Relaxed structures: P63/mmc Be(0001) on Pnma SrZrO3(101)

15 cells of Be(0001) on 1 of SrZrO3(101), with [25-70] along [010]; the film is strained by +2.6% and −1.2% in the plane and +0.1% along its normal. The learned potential PET-MAD placed the film on the substrate, for up to three pairs of terminations. DFT then relaxed up to 6 Å on each side of the interface, with the rest of the substrate held and the rest of the film rigid, and the same atoms of each slab alone.

The interface (Be90O60Sr20Zr20), relaxed in r2SCAN+rVV10:
190
Lattice="8.203 0 0 0 8.208 0 0 0 43.2" pbc="T T F"
O 4.453 4.135 6.645
O 7.848 4.135 6.645
O 0.373 7.87 6.62
O 3.73 7.867 6.62
Sr 2.051 1.557 6.69
Sr 2.055 6.104 6.717
Sr 6.156 2.248 6.818
Sr 6.151 6.005 6.863
O 6.153 0.186 8.235
O 0.395 1.924 8.435
O 3.704 1.923 8.435
O 2.05 4.441 8.491
Zr 0.016 3.983 8.648
Zr 4.086 3.981 8.649
Zr 4.129 8.081 8.629
Zr 8.176 8.08 8.629
O 6.152 3.54 8.913
O 4.501 6.032 8.902
O 7.802 6.033 8.901
O 2.051 7.771 8.978
Sr 2.05 1.841 10.587
O 4.419 0.168 10.727
O 7.887 0.168 10.727
O 0.321 3.709 10.745
O 3.78 3.709 10.745
Sr 2.051 5.9 10.666
Sr 6.152 6.192 10.847
Sr 6.152 2.035 10.894
O 6.152 4.231 12.404
O 0.313 6.062 12.47
O 3.789 6.062 12.47
O 2.051 0.279 12.556
Zr 0 4.011 12.778
Zr 4.102 4.011 12.778
Zr 0 8.115 12.778
Zr 4.102 8.115 12.778
O 6.152 7.742 13.001
O 4.414 1.96 13.087
O 7.89 1.96 13.087
O 2.051 3.791 13.152
Sr 2.051 1.823 14.73
Sr 2.051 5.977 14.68
O 4.414 4.335 14.829
O 7.89 4.335 14.829
O 0.313 7.822 14.832
O 3.789 7.822 14.832
Sr 6.152 2.126 14.93
Sr 6.152 6.18 14.981
O 6.152 0.158 16.508
O 0.313 1.989 16.574
O 3.789 1.989 16.574
O 2.051 4.414 16.66
Zr 0 4.042 16.882
Zr 4.102 4.042 16.882
Zr 0 8.146 16.882
Zr 4.102 8.146 16.882
O 6.152 3.67 17.105
O 4.414 6.095 17.191
O 7.89 6.095 17.191
O 2.051 7.926 17.256
Sr 2.051 1.904 18.784
Sr 2.051 5.958 18.834
O 4.414 0.262 18.933
O 7.89 0.262 18.933
O 0.313 3.749 18.935
O 3.789 3.749 18.935
Sr 6.152 6.261 19.034
Sr 6.152 2.107 19.085
O 6.152 4.293 20.612
O 2.065 0.312 20.68
O 3.82 6.125 20.685
O 0.272 6.108 20.755
Zr 0.018 4.035 20.963
Zr 4.098 4.069 20.982
Zr 0.028 8.182 20.979
Zr 4.099 8.177 20.991
O 7.875 1.998 21.187
O 6.16 7.815 21.234
O 4.412 2.023 21.272
O 2.057 3.852 21.312
Sr 2.035 1.919 22.926
O 7.813 4.149 22.988
Sr 2.056 6.009 22.969
Sr 6.27 6.037 23.003
O 0.514 8.032 23.029
Sr 6.187 2.197 23.09
O 4.421 4.416 23.058
O 3.667 7.943 23.069
O 2.035 3.981 24.427
O 6.173 8.138 24.402
O 0.105 1.929 24.623
O 3.986 1.986 24.595
O 0.086 6.093 24.77
Zr 4.313 0.037 24.993
Zr 0.105 4.008 25.02
Zr 8.119 8.124 25.005
Zr 3.954 4.015 25.057
O 6.111 3.911 25.242
O 3.603 6.26 25.25
O 1.513 0.041 26.567
Be 6.121 3.752 26.83
Be 3.564 6.229 26.824
Be 2.812 0.43 27.544
Be 0.576 1.014 27.572
Be 6.62 1.492 27.605
Be 4.457 2.032 27.569
Be 1.73 4.776 27.638
Be 7.772 5.362 27.636
Be 1.133 6.969 27.56
Be 2.328 2.724 27.682
Be 0.058 3.225 27.707
Be 3.942 4.255 27.742
Be 5.56 5.888 27.71
Be 7.074 7.507 27.727
Be 4.955 8.049 27.688
Be 7.591 0.545 29.444
Be 5.387 1.095 29.436
Be 3.204 1.646 29.405
Be 1.047 2.21 29.409
Be 6.514 4.922 29.425
Be 2.132 6.066 29.377
Be 8.135 6.613 29.435
Be 1.583 0.009 29.509
Be 7.05 2.727 29.469
Be 4.861 3.279 29.454
Be 2.693 3.894 29.493
Be 0.494 4.413 29.48
Be 4.356 5.452 29.515
Be 5.9 7.113 29.492
Be 3.725 7.68 29.452
Be 2.824 0.412 31.248
Be 0.627 0.957 31.225
Be 6.648 1.495 31.25
Be 4.457 2.031 31.247
Be 2.289 2.606 31.236
Be 6.11 3.685 31.2
Be 7.763 5.339 31.247
Be 3.38 6.419 31.203
Be 1.184 6.974 31.247
Be 0.095 3.152 31.252
Be 3.926 4.221 31.279
Be 1.735 4.784 31.252
Be 5.575 5.87 31.275
Be 7.195 7.516 31.256
Be 5.011 8.067 31.263
Be 1.583 0.009 33.039
Be 7.598 0.557 33.039
Be 5.411 1.104 33.039
Be 3.223 1.651 33.039
Be 1.036 2.198 33.039
Be 7.051 2.745 33.039
Be 4.864 3.293 33.039
Be 2.676 3.84 33.039
Be 0.489 4.387 33.039
Be 6.504 4.934 33.039
Be 4.317 5.481 33.039
Be 2.129 6.029 33.039
Be 8.145 6.576 33.039
Be 5.957 7.123 33.039
Be 3.77 7.67 33.039
Be 2.834 0.397 34.825
Be 0.647 0.945 34.825
Be 6.662 1.492 34.825
Be 4.475 2.039 34.825
Be 2.287 2.586 34.825
Be 0.1 3.133 34.825
Be 6.115 3.681 34.825
Be 3.928 4.228 34.825
Be 1.74 4.775 34.825
Be 7.756 5.322 34.825
Be 5.568 5.869 34.825
Be 3.381 6.417 34.825
Be 1.194 6.964 34.825
Be 7.209 7.511 34.825
Be 5.021 8.058 34.825
Be 1.581 0.008 36.65
Be 7.596 0.555 36.65
Be 5.409 1.103 36.65
Be 3.221 1.65 36.65
Be 1.034 2.197 36.65
Be 7.049 2.744 36.65
Be 4.862 3.292 36.65
Be 2.675 3.839 36.65
Be 0.487 4.386 36.65
Be 6.503 4.933 36.65
Be 4.315 5.48 36.65
Be 2.128 6.027 36.65
Be 8.143 6.575 36.65
Be 5.956 7.122 36.65
Be 3.768 7.669 36.65

The strained slab of P63/mmc Be(0001) alone (Be90), relaxed in r2SCAN+rVV10:
90
Lattice="8.203 0 0 0 8.208 0 0 0 22.4" pbc="T T F"
Be 2.84 0.409 6.67
Be 0.652 0.957 6.67
Be 6.668 1.504 6.67
Be 4.48 2.051 6.67
Be 2.293 2.598 6.67
Be 0.105 3.146 6.67
Be 6.121 3.693 6.67
Be 3.933 4.24 6.67
Be 1.746 4.787 6.67
Be 7.762 5.334 6.67
Be 5.574 5.881 6.67
Be 3.387 6.429 6.67
Be 1.199 6.976 6.67
Be 7.215 7.523 6.67
Be 5.027 8.07 6.67
Be 1.598 0.009 8.503
Be 7.613 0.556 8.503
Be 5.426 1.104 8.503
Be 3.238 1.651 8.503
Be 1.051 2.198 8.503
Be 7.066 2.745 8.503
Be 4.879 3.292 8.503
Be 2.691 3.84 8.503
Be 0.504 4.387 8.503
Be 6.519 4.934 8.503
Be 4.332 5.481 8.503
Be 2.144 6.028 8.503
Be 8.16 6.576 8.503
Be 5.973 7.123 8.503
Be 3.785 7.67 8.503
Be 2.847 0.401 10.291
Be 0.66 0.948 10.291
Be 6.675 1.495 10.291
Be 4.488 2.042 10.291
Be 2.3 2.59 10.291
Be 0.113 3.137 10.291
Be 6.128 3.684 10.291
Be 3.941 4.231 10.291
Be 1.754 4.778 10.291
Be 7.769 5.325 10.291
Be 5.582 5.873 10.291
Be 3.394 6.42 10.291
Be 1.207 6.967 10.291
Be 7.222 7.514 10.291
Be 5.035 8.062 10.291
Be 1.598 0.007 12.09
Be 7.614 0.554 12.09
Be 5.426 1.101 12.09
Be 3.239 1.649 12.09
Be 1.052 2.196 12.09
Be 7.067 2.743 12.09
Be 4.88 3.29 12.09
Be 2.692 3.837 12.09
Be 0.505 4.385 12.09
Be 6.52 4.932 12.09
Be 4.333 5.479 12.09
Be 2.145 6.026 12.09
Be 8.161 6.574 12.09
Be 5.973 7.121 12.09
Be 3.786 7.668 12.09
Be 2.85 0.395 13.876
Be 0.662 0.942 13.876
Be 6.678 1.49 13.876
Be 4.491 2.037 13.876
Be 2.303 2.584 13.876
Be 0.116 3.131 13.876
Be 6.131 3.678 13.876
Be 3.944 4.226 13.876
Be 1.756 4.773 13.876
Be 7.772 5.32 13.876
Be 5.584 5.867 13.876
Be 3.397 6.414 13.876
Be 1.209 6.962 13.876
Be 7.225 7.509 13.876
Be 5.037 8.056 13.876
Be 1.597 0.006 15.701
Be 7.612 0.553 15.701
Be 5.425 1.1 15.701
Be 3.237 1.648 15.701
Be 1.05 2.195 15.701
Be 7.065 2.742 15.701
Be 4.878 3.289 15.701
Be 2.69 3.836 15.701
Be 0.503 4.384 15.701
Be 6.519 4.931 15.701
Be 4.331 5.478 15.701
Be 2.143 6.025 15.701
Be 8.159 6.572 15.701
Be 5.972 7.12 15.701
Be 3.784 7.667 15.701

The interface (Be90O60Sr20Zr20), relaxed in r2SCAN+rVV10:
190
Lattice="8.203 0 0 0 8.208 0 0 0 44.8" pbc="T T F"
O 6.154 3.922 7.035
O 2.052 0.025 7.236
O 0.106 6.015 7.184
O 4.003 6.015 7.185
Zr 4.168 3.995 7.429
Zr 8.138 3.996 7.43
Zr 0.025 8.034 7.461
Zr 4.075 8.034 7.46
O 2.054 3.882 7.627
O 4.171 1.909 7.692
O 8.139 1.91 7.695
O 6.154 8.02 7.685
Sr 2.05 1.871 9.188
Sr 2.05 5.934 9.162
Sr 6.152 1.986 9.316
O 4.437 4.248 9.383
O 7.872 4.251 9.384
O 0.28 7.743 9.409
O 3.824 7.745 9.408
Sr 6.151 6.165 9.457
O 6.153 0.105 11.055
O 0.333 1.929 11.146
O 3.768 1.929 11.146
O 2.051 4.365 11.188
Zr 4.108 3.972 11.449
Zr 8.196 3.973 11.449
Zr 4.102 8.098 11.457
Zr 8.201 8.098 11.456
O 6.152 3.607 11.661
O 4.414 6.033 11.746
O 7.89 6.033 11.746
O 2.051 7.864 11.812
Sr 2.051 1.842 13.339
Sr 2.051 5.896 13.39
O 4.414 0.2 13.489
O 7.89 0.2 13.489
O 0.313 3.687 13.491
O 3.789 3.687 13.491
Sr 6.152 2.045 13.64
Sr 6.152 6.199 13.59
O 6.152 4.231 15.168
O 0.313 6.062 15.233
O 3.789 6.062 15.233
O 2.051 0.279 15.319
Zr 0 4.011 15.541
Zr 4.102 4.011 15.541
Zr 0 8.115 15.541
Zr 4.102 8.115 15.541
O 6.152 7.742 15.764
O 4.414 1.96 15.85
O 7.89 1.96 15.85
O 2.051 3.791 15.916
Sr 2.051 5.977 17.443
Sr 2.051 1.823 17.494
O 4.414 4.335 17.592
O 7.89 4.335 17.592
O 0.313 7.822 17.595
O 3.789 7.822 17.595
Sr 6.152 2.126 17.694
Sr 6.152 6.18 17.744
O 6.152 0.158 19.271
O 0.313 1.989 19.337
O 3.789 1.989 19.337
O 2.051 4.414 19.422
Zr 0 4.042 19.645
Zr 4.102 4.042 19.645
Zr 0 8.146 19.645
Zr 4.102 8.146 19.645
O 6.152 3.67 19.868
O 4.414 6.095 19.954
O 7.89 6.095 19.954
O 2.051 7.926 20.02
Sr 2.043 1.917 21.544
Sr 2.067 5.949 21.584
O 4.404 0.238 21.725
O 7.892 0.266 21.681
O 0.332 3.751 21.678
O 3.785 3.787 21.701
Sr 6.162 2.123 21.847
Sr 6.171 6.255 21.767
O 6.157 4.327 23.367
O 0.356 6.126 23.43
O 2.077 0.39 23.567
O 3.714 6.156 23.579
Zr 0.012 4.082 23.749
Zr 4.112 8.201 23.744
Zr 4.091 4.09 23.811
Zr 8.192 8.166 23.775
O 6.139 7.763 23.937
O 4.459 2.018 24.047
O 7.871 2.024 24.025
O 2.056 3.8 24.152
Sr 1.933 1.81 25.636
Sr 1.95 6.021 25.624
O 7.903 4.368 25.735
O 0.337 7.923 25.741
Sr 6.17 2.424 25.794
O 4.531 4.332 25.767
Sr 6.217 6.123 25.762
O 3.866 8.047 25.996
Be 3.945 8.088 27.48
Be 0.284 1.034 28.722
Be 0.831 3.188 28.745
Be 2.999 3.74 28.705
Be 5.214 4.305 28.674
Be 7.385 4.838 28.707
Be 3.554 5.969 28.742
Be 7.929 7.024 28.695
Be 1.94 7.575 28.75
Be 6.28 0.426 28.762
Be 2.445 1.582 28.781
Be 4.612 2.095 28.777
Be 6.801 2.607 28.825
Be 1.402 5.405 28.789
Be 5.783 6.461 28.806
Be 3.973 4.71 30.517
Be 0.695 7.989 30.526
Be 2.886 0.342 30.555
Be 5.093 0.904 30.591
Be 7.257 1.407 30.587
Be 1.242 1.97 30.589
Be 3.417 2.481 30.573
Be 5.593 3.069 30.585
Be 7.786 3.597 30.552
Be 1.779 4.162 30.568
Be 6.161 5.255 30.588
Be 0.145 5.793 30.557
Be 2.352 6.368 30.584
Be 4.538 6.903 30.556
Be 6.672 7.436 30.573
Be 3.035 3.762 32.349
Be 7.953 7.05 32.347
Be 4.131 8.148 32.326
Be 6.327 0.485 32.371
Be 0.312 1.032 32.355
Be 2.49 1.581 32.375
Be 4.676 2.137 32.374
Be 6.86 2.67 32.362
Be 0.844 3.231 32.359
Be 5.222 4.326 32.351
Be 7.421 4.859 32.356
Be 1.406 5.419 32.359
Be 3.588 5.954 32.362
Be 5.774 6.505 32.379
Be 1.94 7.603 32.365
Be 2.885 0.334 34.159
Be 5.072 0.881 34.159
Be 7.26 1.428 34.159
Be 1.244 1.975 34.159
Be 3.432 2.522 34.159
Be 5.619 3.07 34.159
Be 7.806 3.617 34.159
Be 1.791 4.164 34.159
Be 3.978 4.711 34.159
Be 6.166 5.258 34.159
Be 0.15 5.806 34.159
Be 2.338 6.353 34.159
Be 4.525 6.9 34.159
Be 6.713 7.447 34.159
Be 0.697 7.995 34.159
Be 6.324 0.493 35.945
Be 0.308 1.04 35.945
Be 2.495 1.587 35.945
Be 4.683 2.135 35.945
Be 6.87 2.682 35.945
Be 0.855 3.229 35.945
Be 3.042 3.776 35.945
Be 5.23 4.323 35.945
Be 7.417 4.871 35.945
Be 1.402 5.418 35.945
Be 3.589 5.965 35.945
Be 5.777 6.512 35.945
Be 7.964 7.059 35.945
Be 1.949 7.607 35.945
Be 4.136 8.154 35.945
Be 2.883 0.335 37.77
Be 5.07 0.882 37.77
Be 7.258 1.429 37.77
Be 1.242 1.976 37.77
Be 3.43 2.524 37.77
Be 5.617 3.071 37.77
Be 7.805 3.618 37.77
Be 1.789 4.165 37.77
Be 3.977 4.712 37.77
Be 6.164 5.26 37.77
Be 0.148 5.807 37.77
Be 2.336 6.354 37.77
Be 4.524 6.901 37.77
Be 6.711 7.448 37.77
Be 0.695 7.996 37.77
